Relaxed point defects in MgZr5N6 (C2/m)

Each is one defect in a periodic cell, named by the atoms that it adds and removes. Nearby atoms may have rearranged, and its site needn't be the most stable one. Unless it was free, the lattice is the bulk crystal's, which may come from another functional.

Ga in place of one Mg atom (GaMg5N36Zr30), relaxed in r2SCAN:
72
Lattice="-3.7284 0 10.5085 4.6352 -4.8349 10.5069 9.2704 0 21.0138" pbc="T T T"
Ga 0 0 0
N -0.038 0 3.97
Zr 0.922 -1.604 5.255
Mg -1.864 0 5.254
N 1.885 0 6.552
Zr 2.778 -1.57 7.883
Zr -0.006 0 7.888
N 3.747 -3.281 9.23
N 0.936 -1.59 9.194
N 3.673 0 9.223
N -1.953 0 9.262
Zr -0.925 -1.612 10.509
Zr 4.635 -1.588 10.507
Mg 1.848 0 10.511
N 2.762 -1.594 11.82
N 0.019 0 11.789
Zr 3.695 -3.259 13.145
Zr 0.912 -1.569 13.134
Zr -1.865 0 13.144
Zr 3.701 0 13.137
N 1.856 -3.241 14.448
N -0.933 -1.593 14.449
N 4.648 -1.594 14.446
N 1.812 0 14.481
Zr 5.557 -3.231 15.762
Zr 2.771 -1.606 15.761
Mg -0.014 0 15.765
Mg 5.556 0 15.757
N 3.73 0 17.041
N 3.686 -3.241 17.074
N 0.894 -1.594 17.076
N 6.475 -1.593 17.074
Zr 1.847 -3.259 18.377
Zr 7.413 -3.265 18.39
Zr 4.63 -1.569 18.388
Zr 1.841 0 18.386
Zr 7.407 0 18.378
N 5.571 -3.245 19.7
N 2.78 -1.594 19.702
N 8.382 -1.554 19.737
N 5.523 0 19.734
Zr 3.71 -3.223 21.015
Zr 9.27 -3.246 21.014
Zr 6.467 -1.612 21.014
Mg 3.694 0 21.011
N 1.795 -3.281 22.292
N 7.397 -3.241 22.327
N 4.606 -1.59 22.329
N 1.869 0 22.3
N 7.495 0 22.26
Zr 5.547 -3.266 23.641
Zr 2.764 -1.57 23.639
Zr 5.548 0 23.635
Zr 8.33 -1.576 23.652
N 3.702 -3.242 24.955
N 9.283 -3.241 24.953
N 6.492 -1.594 24.955
N 3.656 0 24.97
Zr 7.406 -3.228 26.268
Zr 4.62 -1.604 26.267
N 5.529 -3.241 27.583
N 11.11 -3.242 27.581
N 8.321 -1.594 27.581
N 5.58 0 27.552
Zr 9.265 -3.266 28.895
Zr 6.483 -1.576 28.884
N 7.415 -3.241 30.209
Zr 11.102 -3.223 31.521
N 9.241 -3.245 32.836
N 6.43 -1.554 32.799
Zr 7.399 -3.265 34.146
Zr 9.255 -3.231 36.774

Ga in place of one Zr atom (GaMg6N36Zr29), relaxed in r2SCAN:
72
Lattice="-3.7284 0 10.5085 4.6352 -4.8349 10.5069 9.2704 0 21.0138" pbc="T T T"
Zr 0.939 -1.586 5.266
Zr 2.784 -1.565 7.882
N 3.718 -3.228 9.206
N 0.941 -1.594 9.2
Mg 4.635 -4.834 10.513
Zr -0.936 -1.595 10.515
N 2.805 -1.556 11.874
Zr 3.706 -3.252 13.135
Zr 0.915 -1.57 13.137
N 1.864 -3.232 14.448
N 4.608 -1.555 14.395
N 4.604 -4.833 14.481
N -0.929 -1.593 14.454
Mg 2.778 -4.833 15.757
Zr 5.574 -3.245 15.773
Zr 2.772 -1.602 15.764
N 6.52 -4.833 17.038
N 3.695 -3.228 17.065
N 0.904 -1.588 17.07
N 6.473 -1.594 17.071
Zr 4.626 -4.833 18.39
Zr 1.843 -3.266 18.389
Zr 7.419 -3.266 18.389
Zr 4.629 -1.566 18.389
N 2.733 -4.833 19.738
N 8.32 -4.833 19.741
N 5.576 -3.237 19.707
N 2.78 -1.588 19.709
N 8.353 -1.603 19.713
Zr 3.7 -3.236 21.022
Zr 0.912 -1.603 21.016
Zr 6.474 -1.586 21.005
Mg 6.515 -4.834 21.054
N 4.666 -4.833 22.302
N 1.821 -3.232 22.332
N 4.612 -1.593 22.325
N 7.441 -3.277 22.382
Zr 2.766 -4.833 23.647
Ga 8.34 -4.834 23.641
Zr 5.55 -3.261 23.644
Zr 2.77 -1.569 23.642
Zr 8.341 -1.58 23.643
N 6.508 -4.833 24.947
N 9.244 -3.274 24.903
N 3.707 -3.238 24.961
N 6.499 -1.598 24.955
Mg 10.168 -4.833 26.23
Mg 4.623 -4.833 26.272
Zr 7.407 -3.229 26.271
Zr 4.621 -1.594 26.263
N 8.364 -4.833 27.544
N 5.539 -3.243 27.576
N 11.108 -3.237 27.578
N 8.33 -1.602 27.571
Zr 6.478 -4.833 28.897
Zr 12.057 -4.833 28.895
Zr 9.264 -3.265 28.896
Zr 6.478 -1.566 28.896
N 10.163 -4.833 30.245
N 7.415 -3.243 30.216
Mg 8.333 -4.833 31.52
Zr 5.547 -3.229 31.523
Zr 11.109 -3.245 31.511
N 6.448 -4.833 32.845
N 12.08 -4.833 32.802
N 9.247 -3.238 32.832
N 6.456 -1.599 32.839
Zr 10.19 -4.833 34.146
Zr 7.406 -3.262 34.149
N 8.289 -4.833 35.491
Zr 9.256 -3.237 36.77
N 10.221 -4.833 38.055

Ga in place of one N atom (GaMg6N35Zr30), relaxed in r2SCAN:
72
Lattice="-3.7284 0 10.5085 4.6352 -4.8349 10.5069 9.2704 0 21.0138" pbc="T T T"
N -0.054 -0.018 4.024
Zr 0.916 -1.61 5.273
Mg -1.865 -0.005 5.281
Zr 2.779 -1.568 7.876
N 3.678 -3.231 9.143
N 0.932 -1.588 9.193
N -1.863 -0.033 9.169
Zr 4.562 -1.488 10.434
Zr 1.859 -3.225 10.515
Zr -0.932 -1.591 10.52
N 2.729 -1.555 11.814
N 0.063 -0.011 11.795
Zr 0.936 -1.571 13.138
Zr 3.708 -0.012 13.138
Zr 3.585 -3.254 13.249
Zr -1.798 -0.093 13.251
N 1.798 -3.244 14.507
N -0.898 -1.642 14.502
N 4.634 -1.559 14.494
Zr 5.561 -3.227 15.739
Zr -0.011 -3.223 15.803
Zr 2.778 -1.588 15.782
N 6.52 -4.831 17.04
N 3.684 -3.234 17.085
N 0.907 -1.587 17.085
N 6.479 -1.582 17.064
Zr 4.636 -4.832 18.372
Zr 1.843 -3.255 18.415
Zr 7.424 -3.241 18.354
Zr 4.636 -1.558 18.37
N 8.297 -4.774 19.685
N 5.63 -3.228 19.658
N 2.802 -1.56 19.658
N 8.348 -1.613 19.674
Zr 3.831 -3.233 20.932
Mg 9.187 -0.158 20.887
Mg 6.487 -4.828 21.02
Zr 6.485 -1.588 21.009
Mg 3.691 -0.011 21.021
Ga 1.784 -3.315 22.254
N 7.409 -3.222 22.336
N 4.657 -1.577 22.33
N 7.381 -0.029 22.307
Zr 5.544 -3.264 23.646
Zr 8.351 -1.554 23.647
Zr 5.55 -0.007 23.648
Zr 2.774 -1.531 23.698
N 6.456 -4.828 24.988
N 3.742 -3.25 24.998
N 9.28 -3.238 24.957
N 6.497 -1.594 24.952
Mg 4.639 -4.83 26.288
Mg 10.192 -4.828 26.275
Zr 7.416 -3.227 26.258
Zr 4.628 -1.61 26.272
N 8.366 -4.817 27.558
N 5.555 -3.236 27.575
N 11.101 -3.239 27.583
N 8.324 -1.594 27.583
Zr 6.486 -4.826 28.884
Zr 12.044 -4.816 28.878
Zr 9.268 -3.259 28.904
Zr 6.495 -1.574 28.878
N 10.167 -4.826 30.24
N 7.422 -3.228 30.21
Zr 5.555 -3.226 31.526
N 6.497 -4.798 32.811
N 9.25 -3.236 32.844
N 6.47 -1.664 32.836
Zr 7.393 -3.251 34.157
N 8.319 -4.814 35.51
N 10.225 -4.832 38.069

Au in place of one Mg atom (AuMg5N36Zr30), relaxed in r2SCAN:
72
Lattice="-3.7284 0 10.5085 4.6352 -4.8349 10.5069 9.2704 0 21.0138" pbc="T T T"
N -0.032 -0.003 3.959
N 1.882 -0.015 6.5
Zr 2.773 -1.547 7.838
N 3.606 -3.13 9.023
N -1.752 -0.048 9.123
N 0.933 -1.604 9.192
N 3.682 -0.002 9.228
Zr -0.955 -1.605 10.514
Mg 1.847 -0.004 10.502
N 2.774 -1.607 11.813
Zr 0.919 -1.579 13.135
Zr -1.864 -0.035 13.132
Zr 3.707 0 13.137
Zr 3.694 -3.273 13.151
N 4.637 -1.594 14.448
N 1.874 -3.249 14.452
N -0.925 -1.596 14.454
N 1.816 -0.006 14.48
Mg -0.009 -0.001 15.747
Zr 5.563 -3.233 15.756
Zr 2.774 -1.602 15.762
Mg 5.558 -0.001 15.778
N 3.733 -0.006 17.044
N 3.675 -3.25 17.073
N 0.911 -1.595 17.077
N 6.473 -1.596 17.07
Zr 4.655 -4.832 18.354
Zr 1.855 -3.273 18.373
Zr 7.412 -3.277 18.365
Zr 4.63 -1.579 18.389
Zr 1.842 0 18.388
Zr 7.413 -0.035 18.393
N 8.315 -1.694 19.639
N 5.561 -3.245 19.709
N 2.776 -1.607 19.711
Au 0.91 -4.373 21.018
Zr 3.711 -3.239 21.016
Zr 6.504 -1.604 21.01
Zr 0.91 -1.541 21.017
Mg 3.702 -0.004 21.023
N 4.654 -4.834 22.296
N 7.4 -3.241 22.331
N 4.616 -1.604 22.333
N 1.867 -0.003 22.297
N 7.301 -0.048 22.401
N 1.943 -3.129 22.502
Zr 5.554 -3.265 23.647
Zr 8.352 -1.582 23.627
Zr 2.776 -1.547 23.687
N 3.715 -3.247 24.957
N 9.274 -3.247 24.963
N 6.495 -1.599 24.959
N 3.666 -0.015 25.025
Zr 10.195 -1.614 26.244
Zr 7.409 -3.247 26.269
Zr 4.625 -1.614 26.295
Mg 7.41 -0.016 26.269
N 5.545 -3.247 27.576
N 11.105 -3.247 27.581
N 8.324 -1.599 27.579
N 5.58 -0.003 27.566
Zr 9.266 -3.265 28.892
Zr 6.467 -1.582 28.912
N 10.165 -4.834 30.243
N 7.419 -3.241 30.208
Zr 5.546 -3.196 31.523
Zr 11.108 -3.239 31.522
N 9.258 -3.245 32.83
N 6.505 -1.695 32.9
Zr 10.164 -4.833 34.184
Zr 7.407 -3.277 34.174
Zr 9.257 -3.233 36.782

Au in place of one Zr atom (AuMg6N36Zr29), relaxed in r2SCAN:
72
Lattice="-3.7284 0 10.5085 4.6352 -4.8349 10.5069 9.2704 0 21.0138" pbc="T T T"
Zr 0.963 -1.589 5.295
Zr 2.796 -1.573 7.899
N 3.719 -3.237 9.199
N 0.931 -1.598 9.185
Zr -0.941 -1.598 10.507
N 2.71 -1.726 11.738
Zr 3.694 -3.201 13.12
Zr 0.935 -1.549 13.135
N 1.864 -3.229 14.432
N -0.94 -1.601 14.431
N 4.604 -4.833 14.452
N 4.701 -1.8 14.517
Mg 2.792 -4.833 15.75
Zr 5.599 -3.242 15.802
Zr 2.739 -1.587 15.756
N 6.526 -4.833 17.054
N 3.686 -3.238 17.066
N 0.909 -1.604 17.079
N 6.476 -1.597 17.075
Zr 4.634 -4.833 18.423
Zr 1.837 -3.272 18.388
Zr 7.431 -3.258 18.406
Zr 4.608 -1.572 18.368
N 2.728 -4.833 19.728
N 5.566 -3.233 19.692
N 2.767 -1.606 19.687
N 8.354 -1.594 19.705
N 8.308 -4.833 19.756
Zr 3.695 -3.233 21.014
Zr 0.916 -1.578 21.027
Zr 6.444 -1.597 20.97
Mg 6.527 -4.833 21.076
N 7.345 -3.105 22.245
N 4.672 -4.833 22.297
N 1.814 -3.229 22.338
N 4.616 -1.603 22.334
Zr 2.762 -4.833 23.642
Zr 5.57 -3.282 23.642
Zr 2.771 -1.555 23.614
Zr 8.329 -1.63 23.627
Au 8.558 -4.834 23.985
N 3.695 -3.23 24.938
N 6.499 -1.602 24.939
N 9.335 -3.031 25.024
N 6.303 -4.833 25.053
Mg 4.595 -4.833 26.288
Mg 10.21 -4.833 26.28
Zr 7.375 -3.245 26.263
Zr 4.624 -1.599 26.255
N 8.373 -4.833 27.512
N 5.545 -3.227 27.586
N 11.111 -3.234 27.582
N 8.321 -1.593 27.573
Zr 6.476 -4.833 28.893
Zr 12.046 -4.833 28.866
Zr 9.243 -3.259 28.875
Zr 6.472 -1.559 28.895
N 10.147 -4.833 30.215
N 7.402 -3.225 30.194
Mg 8.348 -4.833 31.484
Mg 13.888 -4.833 31.526
Zr 5.551 -3.253 31.535
Zr 11.079 -3.234 31.477
N 6.617 -4.833 32.691
N 12.077 -4.833 32.819
N 9.251 -3.228 32.841
N 6.45 -1.602 32.845
Zr 10.187 -4.833 34.144
Zr 7.406 -3.276 34.121
N 8.267 -4.833 35.487
Zr 9.259 -3.232 36.763
N 10.219 -4.833 38.058

Au in place of one N atom (AuMg6N35Zr30), relaxed in r2SCAN:
72
Lattice="-3.7284 0 10.5085 4.6352 -4.8349 10.5069 9.2704 0 21.0138" pbc="T T T"
N -0.049 -0.012 4.016
Zr 0.911 -1.614 5.298
Zr 2.782 -1.571 7.876
N 3.684 -3.24 9.157
N 0.934 -1.588 9.189
N -1.88 -0.031 9.186
Zr 4.527 -1.425 10.373
Zr 1.863 -3.217 10.524
Zr -0.93 -1.576 10.528
N 2.753 -1.561 11.803
Zr 0.938 -1.57 13.143
Zr 3.71 -0.019 13.133
Zr 3.494 -3.255 13.302
Zr -1.753 -0.17 13.307
N 1.797 -3.255 14.535
N -0.892 -1.642 14.531
N 4.644 -1.572 14.476
Zr 5.558 -3.227 15.723
Zr -0.011 -3.229 15.777
Zr 2.776 -1.581 15.794
N 6.521 -4.829 17.031
N 3.683 -3.235 17.078
N 0.902 -1.591 17.089
N 6.486 -1.58 17.065
Zr 4.63 -4.828 18.371
Zr 1.855 -3.244 18.432
Zr 7.418 -3.247 18.358
Zr 4.626 -1.552 18.361
N 8.335 -1.625 19.642
N 8.288 -4.758 19.679
N 5.648 -3.229 19.657
N 2.805 -1.557 19.677
Mg 9.148 -0.216 20.832
Zr 3.908 -3.23 20.867
Mg 6.488 -4.829 21.026
Zr 6.481 -1.584 21.025
Mg 3.691 -0.008 21.017
Au 1.762 -3.36 22.224
N 4.693 -4.832 22.295
N 7.412 -3.22 22.333
N 4.631 -1.59 22.32
N 7.412 -0.015 22.299
Zr 5.54 -3.267 23.644
Zr 5.548 -0.018 23.638
Zr 2.822 -1.458 23.736
Zr 8.35 -1.547 23.654
N 6.454 -4.828 24.994
N 3.732 -3.256 24.986
N 9.282 -3.234 24.958
N 6.499 -1.597 24.959
Mg 4.649 -4.826 26.305
Mg 10.184 -4.823 26.283
Zr 7.414 -3.233 26.255
Zr 4.626 -1.615 26.26
Mg 7.4 -0.014 26.311
N 8.377 -4.807 27.552
N 5.555 -3.226 27.574
N 11.101 -3.242 27.593
N 8.32 -1.6 27.577
N 5.581 -0.004 27.577
Zr 6.498 -4.83 28.879
Zr 12.041 -4.801 28.873
Zr 9.258 -3.255 28.912
Zr 6.514 -1.574 28.874
N 10.175 -4.825 30.232
N 7.419 -3.222 30.21
Zr 5.563 -3.221 31.536
N 6.498 -4.817 32.804
N 9.247 -3.233 32.841
N 6.462 -1.634 32.834
Zr 7.393 -3.259 34.15
N 8.307 -4.806 35.537

V in place of one Mg atom (Mg5N36VZr30, net moment 2.2 μB), relaxed in r2SCAN:
72
Lattice="-3.7284 0 10.5085 4.6352 -4.8349 10.5069 9.2704 0 21.0138" pbc="T T T"
V 0 0 0
N -0.035 0 3.97
Zr 0.925 -1.602 5.254
Mg -1.864 0 5.254
N 1.882 0 6.546
Zr 2.78 -1.571 7.881
Zr -0.009 0 7.883
N 3.722 -3.244 9.197
N 0.931 -1.595 9.198
N -1.9 0 9.225
N 3.677 0 9.229
Zr -0.946 -1.601 10.51
Zr 4.635 -1.609 10.507
Mg 1.847 0 10.508
N 2.762 -1.597 11.821
N 0.016 0 11.79
Zr 3.706 -3.266 13.13
Zr 0.915 -1.572 13.134
Zr -1.874 0 13.134
Zr 3.705 0 13.132
N 1.859 -3.241 14.446
N -0.931 -1.592 14.448
N 4.643 -1.596 14.447
N 1.813 0 14.479
Zr 5.56 -3.233 15.761
Zr 2.771 -1.6 15.761
Mg -0.016 0 15.761
Mg 5.558 0 15.762
N 3.729 0 17.044
N 3.683 -3.241 17.076
N 0.899 -1.596 17.075
N 6.473 -1.592 17.075
Zr 1.836 -3.266 18.393
Zr 7.415 -3.264 18.387
Zr 4.627 -1.572 18.388
Zr 1.837 0 18.39
Zr 7.416 0 18.388
N 5.566 -3.24 19.705
N 2.78 -1.597 19.701
N 8.358 -1.59 19.704
N 5.526 0 19.732
Zr 3.689 -3.234 21.017
Zr 9.27 -3.226 21.014
Zr 6.488 -1.601 21.012
Mg 3.695 0 21.015
N 1.82 -3.244 22.325
N 7.397 -3.238 22.328
N 4.611 -1.595 22.325
N 1.865 0 22.293
N 7.442 0 22.297
Zr 5.55 -3.263 23.641
Zr 2.762 -1.571 23.642
Zr 8.341 -1.569 23.637
Zr 5.551 0 23.639
N 3.704 -3.243 24.954
N 9.278 -3.239 24.954
N 6.494 -1.594 24.953
N 3.66 0 24.977
Zr 7.406 -3.234 26.268
Zr 4.617 -1.602 26.268
N 5.534 -3.239 27.582
N 11.108 -3.243 27.582
N 8.318 -1.594 27.583
N 5.577 0 27.553
Zr 9.262 -3.263 28.895
Zr 6.471 -1.569 28.899
N 7.415 -3.238 30.208
Zr 11.124 -3.234 31.519
N 9.246 -3.24 32.831
N 6.455 -1.59 32.832
Zr 7.397 -3.264 34.149
Zr 9.252 -3.233 36.775

V in place of one Zr atom (Mg6N36VZr29, net moment 1.9 μB), relaxed in r2SCAN:
72
Lattice="-3.7284 0 10.5085 4.6352 -4.8349 10.5069 9.2704 0 21.0138" pbc="T T T"
Zr 0.937 -1.597 5.269
Zr 2.783 -1.567 7.88
N 3.722 -3.23 9.202
N 0.937 -1.593 9.199
Mg 4.631 -4.833 10.514
Zr -0.941 -1.601 10.514
Zr 4.631 -1.588 10.528
N 2.773 -1.59 11.834
Zr 3.706 -3.225 13.135
Zr 0.939 -1.557 13.13
N 1.864 -3.231 14.442
N -0.926 -1.594 14.444
N 4.64 -1.591 14.437
N 4.601 -4.833 14.471
Zr 2.782 -1.589 15.742
Mg 2.782 -4.833 15.757
Zr 5.572 -3.234 15.776
N 6.522 -4.833 17.038
N 3.69 -3.23 17.069
N 0.91 -1.589 17.071
N 6.476 -1.593 17.071
Zr 4.634 -4.833 18.398
Zr 1.842 -3.265 18.389
Zr 7.419 -3.264 18.387
Zr 4.63 -1.567 18.39
N 2.735 -4.833 19.735
N 8.316 -4.833 19.74
N 5.572 -3.238 19.706
N 2.775 -1.589 19.707
N 8.358 -1.602 19.709
Mg 6.508 -4.833 21.046
Zr 3.695 -3.23 21.02
Zr 9.266 -3.243 21.035
Zr 6.476 -1.596 21.001
N 4.662 -4.833 22.302
N 1.821 -3.23 22.336
N 7.409 -3.241 22.341
N 4.611 -1.595 22.335
Zr 2.764 -4.833 23.645
V 8.342 -4.833 23.642
Zr 5.574 -3.273 23.637
Zr 2.745 -1.558 23.65
Zr 8.342 -1.606 23.642
N 9.275 -3.24 24.944
N 6.499 -1.601 24.949
N 6.487 -4.833 24.96
N 3.709 -3.236 24.951
Mg 10.175 -4.833 26.238
Zr 7.417 -3.243 26.249
Mg 4.626 -4.833 26.268
Zr 4.625 -1.601 26.266
N 8.367 -4.833 27.544
N 5.545 -3.242 27.578
N 11.111 -3.238 27.578
N 8.326 -1.601 27.576
Zr 6.478 -4.833 28.896
Zr 12.05 -4.833 28.887
Zr 9.266 -3.264 28.897
Zr 6.477 -1.567 28.896
N 10.16 -4.833 30.247
N 7.41 -3.242 30.214
Mg 8.329 -4.833 31.525
Zr 11.112 -3.235 31.509
N 6.468 -4.833 32.833
N 12.083 -4.833 32.814
N 9.246 -3.236 32.842
N 6.456 -1.6 32.843
Zr 10.191 -4.833 34.148
Zr 7.381 -3.272 34.156
N 8.293 -4.833 35.49
Zr 9.26 -3.23 36.773
N 10.221 -4.833 38.058

V in place of one N atom (Mg6N35VZr30, net moment 2.4 μB), relaxed in r2SCAN:
72
Lattice="-3.7284 0 10.5085 4.6352 -4.8349 10.5069 9.2704 0 21.0138" pbc="T T T"
N -0.047 -0.012 4.071
Zr 0.932 -1.595 5.27
N 1.892 -0.008 6.548
Zr 2.805 -1.584 7.909
N 0.952 -1.581 9.205
N -1.851 -0.067 9.17
N 3.779 -3.285 9.282
Zr 1.893 -3.206 10.535
Zr -0.881 -1.613 10.521
V 4.733 -3.499 11.409
N 0.032 0 11.797
N 2.741 -1.524 11.85
Zr 0.924 -1.546 13.156
Zr 3.628 -3.181 13.407
N 1.779 -3.232 14.529
N -0.925 -1.597 14.475
N 4.652 -1.528 14.525
Mg 2.772 -4.834 15.807
Zr -0.006 -3.225 15.819
Zr 5.575 -3.218 15.764
Zr 2.772 -1.568 15.821
N 3.69 -3.229 17.115
N 0.906 -1.594 17.093
N 6.493 -1.579 17.081
Zr 4.64 -4.827 18.405
Zr 7.42 -3.253 18.356
Zr 4.641 -1.557 18.396
Zr 1.843 -3.259 18.454
N 8.326 -1.689 19.611
N 8.29 -4.768 19.681
N 5.587 -3.225 19.693
N 2.826 -1.54 19.674
Mg 6.479 -4.812 21.032
Zr 3.729 -3.22 21.006
Zr 6.48 -1.6 21.009
Zr 0.926 -1.386 20.962
N 7.416 -3.205 22.338
N 4.632 -1.569 22.328
Zr 5.539 -3.244 23.638
Zr 2.737 -1.595 23.632
Zr 8.369 -1.5 23.631
Zr 2.772 -4.818 23.673
Zr 8.335 -4.818 23.656
N 6.449 -4.813 25.001
N 3.72 -3.231 24.976
N 9.291 -3.211 24.95
N 6.507 -1.586 24.951
Zr 7.425 -3.217 26.241
Zr 4.62 -1.6 26.243
Mg 4.624 -4.826 26.272
Mg 10.207 -4.827 26.272
N 8.379 -4.804 27.561
N 5.547 -3.243 27.564
N 11.113 -3.236 27.588
N 8.351 -1.595 27.581
N 5.598 -0.008 27.56
Zr 6.525 -1.61 28.809
Zr 6.498 -4.833 28.88
Zr 12.061 -4.819 28.891
Zr 9.293 -3.268 28.906
N 7.441 -3.236 30.201
N 10.19 -4.82 30.257
Mg 5.667 -0.511 31.228
Mg 8.365 -4.827 31.531
Zr 5.557 -3.267 31.524
N 6.53 -4.781 32.835
N 12.166 -4.79 32.781
N 6.486 -1.659 32.813
N 9.269 -3.225 32.858
Zr 10.201 -4.83 34.151
Zr 7.41 -3.239 34.164
N 8.313 -4.82 35.484

Cr in place of one Mg atom (CrMg5N36Zr30, net moment 2.9 μB), relaxed in r2SCAN:
72
Lattice="-3.7284 0 10.5085 4.6352 -4.8349 10.5069 9.2704 0 21.0138" pbc="T T T"
Zr 0.927 -1.601 5.257
Zr 2.783 -1.57 7.888
N 3.75 -3.282 9.232
N 0.938 -1.591 9.198
Zr -0.934 -1.602 10.51
N 2.766 -1.593 11.822
Zr 3.704 -3.263 13.138
Zr 0.917 -1.568 13.135
N 1.861 -3.239 14.448
N -0.93 -1.591 14.448
N 4.651 -1.593 14.447
N 4.601 -4.833 14.481
Mg 2.775 -4.834 15.763
Zr 5.562 -3.23 15.764
Zr 2.774 -1.603 15.762
N 6.523 -4.833 17.062
N 3.688 -3.239 17.078
N 0.898 -1.593 17.079
N 6.478 -1.591 17.076
Zr 4.628 -4.833 18.398
Zr 1.844 -3.263 18.388
Zr 7.418 -3.262 18.395
Zr 4.631 -1.567 18.39
N 8.314 -4.833 19.737
N 5.573 -3.24 19.705
N 2.784 -1.593 19.703
N 8.385 -1.549 19.738
N 2.691 -4.833 19.768
Cr 0.911 -4.833 21.018
Mg 6.486 -4.833 21.019
Zr 3.701 -3.228 21.017
Zr 0.91 -1.598 21.016
Zr 6.483 -1.602 21.015
N 4.656 -4.833 22.298
N 1.799 -3.282 22.293
N 7.401 -3.238 22.329
N 4.611 -1.591 22.326
Zr 2.767 -4.833 23.647
Zr 8.341 -4.833 23.642
Zr 5.552 -3.264 23.642
Zr 2.766 -1.569 23.637
Zr 8.339 -1.568 23.644
N 6.45 -4.833 24.987
N 3.706 -3.24 24.955
N 9.286 -3.237 24.953
N 6.496 -1.592 24.954
Mg 4.623 -4.833 26.273
Mg 10.196 -4.833 26.266
Zr 7.409 -3.229 26.269
Zr 4.622 -1.601 26.268
N 8.369 -4.833 27.551
N 5.533 -3.237 27.585
N 11.113 -3.24 27.583
N 8.324 -1.592 27.584
Zr 6.478 -4.833 28.897
Zr 12.052 -4.833 28.891
Zr 9.266 -3.263 28.897
Zr 6.479 -1.568 28.894
N 10.163 -4.833 30.24
N 7.419 -3.238 30.21
Mg 8.334 -4.833 31.52
Zr 5.545 -3.233 31.523
Zr 11.119 -3.229 31.522
N 6.505 -4.833 32.803
N 12.129 -4.833 32.77
N 9.246 -3.24 32.833
N 6.434 -1.549 32.799
Zr 10.192 -4.833 34.141
Zr 7.401 -3.262 34.144
N 8.296 -4.833 35.476
Zr 9.258 -3.23 36.774
N 10.218 -4.833 38.057

Cr in place of one Zr atom (CrMg6N36Zr29, net moment 2.5 μB), relaxed in r2SCAN:
72
Lattice="-3.7284 0 10.5085 4.6352 -4.8349 10.5069 9.2704 0 21.0138" pbc="T T T"
Zr 0.935 -1.59 5.265
Zr 2.782 -1.566 7.879
N 3.72 -3.228 9.204
N 0.939 -1.594 9.2
Mg 4.634 -4.833 10.513
Zr -0.94 -1.599 10.514
Zr 4.63 -1.595 10.522
N 2.799 -1.552 11.868
Zr 3.706 -3.241 13.135
Zr 0.933 -1.563 13.13
N 1.864 -3.231 14.446
N -0.922 -1.591 14.449
N 4.614 -1.551 14.403
N 4.601 -4.832 14.478
Zr 2.783 -1.594 15.748
Mg 2.779 -4.833 15.757
Zr 5.57 -3.242 15.772
N 6.521 -4.833 17.036
N 3.693 -3.228 17.067
N 0.906 -1.584 17.067
N 6.475 -1.594 17.07
Zr 4.629 -4.833 18.39
Zr 1.843 -3.264 18.389
Zr 7.417 -3.265 18.387
Zr 4.632 -1.566 18.391
N 2.734 -4.833 19.737
N 8.317 -4.833 19.737
N 5.574 -3.238 19.707
N 2.778 -1.585 19.713
N 8.355 -1.603 19.711
Mg 6.51 -4.833 21.047
Zr 3.695 -3.232 21.021
Zr 9.265 -3.237 21.03
Zr 6.478 -1.589 21.006
N 4.662 -4.833 22.301
N 1.821 -3.231 22.334
N 4.606 -1.592 22.33
N 7.434 -3.28 22.374
Zr 2.764 -4.834 23.646
Cr 8.341 -4.833 23.641
Zr 5.568 -3.268 23.637
Zr 2.751 -1.562 23.65
Zr 8.342 -1.589 23.643
N 6.533 -4.833 24.928
N 9.249 -3.28 24.91
N 3.713 -3.239 24.956
N 6.499 -1.6 24.953
Mg 10.174 -4.833 26.237
Mg 4.62 -4.833 26.272
Zr 7.418 -3.236 26.255
Zr 4.625 -1.599 26.265
N 8.367 -4.833 27.547
N 5.542 -3.247 27.573
N 11.11 -3.238 27.578
N 8.328 -1.603 27.574
Zr 6.478 -4.833 28.896
Zr 12.055 -4.833 28.894
Zr 9.267 -3.265 28.898
Zr 6.478 -1.567 28.896
N 10.162 -4.833 30.248
N 7.413 -3.246 30.219
Mg 8.335 -4.833 31.521
Zr 11.113 -3.242 31.512
N 12.082 -4.833 32.806
N 9.242 -3.24 32.837
N 6.456 -1.6 32.84
N 6.422 -4.833 32.865
Zr 10.191 -4.833 34.147
Zr 7.387 -3.268 34.157
N 8.293 -4.833 35.493
Zr 9.26 -3.232 36.771
N 10.222 -4.833 38.055
